Relaxed structures from a DFT study of the aqueous cleavage of the Al-O bond of Al(OH)2(H2O)-OSi(OH)3 (a cluster model of a silicate of Al) by Cl⁻; 3 further explicit waters

They can include metastable forms and fragments. Learned potentials proposed many of the starting structures.

The reactants' complex (1 Al, 1 Cl, 13 H, 10 O and 1 Si atoms, charge -1, singlet), relaxed in B3LYP-D4 in a continuum of water:
26
pbc="F F F"
O 1.899 0.286 -0.323
Si 1.481 0.699 1.214
O 2.497 1.92 1.646
O 1.834 -0.567 2.198
O -0.062 1.132 1.312
Al -1.665 0.884 0.677
O -2.924 1.184 1.837
O -1.948 1.707 -0.847
O -1.721 -0.881 0.131
Cl -0.2 -2.922 1.811
O 1.502 -2.452 -0.877
O 0.247 1.176 -2.283
O -0.711 -1.426 -2.178
H 1.361 0.673 -1.062
H 2.407 2.292 2.535
H 1.216 -1.335 2.155
H -2.733 1.028 2.771
H -2.256 2.623 -0.822
H -1.293 -1.56 0.728
H -1.377 -1.093 -0.815
H 1.034 -2.728 -0.059
H 1.779 -1.529 -0.684
H -0.573 1.516 -1.828
H 0.48 1.819 -2.968
H -0.359 -0.544 -2.434
H 0.085 -1.904 -1.835

The products' complex (1 Al, 1 Cl, 13 H, 10 O and 1 Si atoms, charge -1, singlet), relaxed in B3LYP-D4 in a continuum of water:
26
pbc="F F F"
O 2.588 -0.527 -0.538
Si 2.149 0.787 0.325
O 3.553 1.28 1.012
O 1.545 1.984 -0.612
O 1.05 0.388 1.478
Al -2.085 1.124 -0.366
O -1.338 1.432 1.205
O -2.779 -0.487 -0.379
O -0.829 1.213 -1.61
Cl -3.615 2.643 -0.765
O 0.441 -2.245 1.973
O 0.481 -1.21 -2.057
O -1.098 -2.637 -0.322
H 1.87 -0.872 -1.14
H 3.51 1.953 1.707
H 0.661 1.796 -1.032
H -1.254 2.355 1.48
H -3.524 -0.651 0.216
H 0.13 0.797 1.408
H -1.066 1.569 -2.479
H 1.258 -2.764 1.942
H 0.726 -1.312 1.821
H -0.047 -1.822 -1.485
H -0.015 -0.36 -1.992
H -1.739 -1.881 -0.296
H -0.573 -2.55 0.508

An intermediate (1 Al, 1 Cl, 13 H, 10 O and 1 Si atoms, charge -1, singlet), relaxed in B3LYP-D4 in a continuum of water:
26
pbc="F F F"
O 1.993 0.161 -2.21
Si 0.372 0.26 -2.186
O 0.057 1.666 -2.962
O -0.419 -0.981 -2.869
O -0.143 0.305 -0.598
Al -0.943 -1.05 0.665
O 0.683 -1.227 1.377
O -2.043 0.217 1.27
O -1.417 -2.015 -0.756
Cl -1.877 -2.695 2.184
O 0.98 2.232 0.697
O 2.87 -1.239 -0.123
O -1.14 2.487 2.318
H 2.396 -0.385 -1.475
H -0.858 1.848 -3.222
H -0.884 -1.545 -2.169
H 0.718 -1.849 2.116
H -2.673 -0.132 1.915
H -1.829 -2.87 -0.577
H 0.305 1.052 -0.063
H 0.267 2.435 1.363
H 1.734 1.909 1.214
H 3.064 -2.163 -0.344
H 2.054 -1.273 0.462
H -1.735 3.201 2.044
H -1.531 1.65 1.929
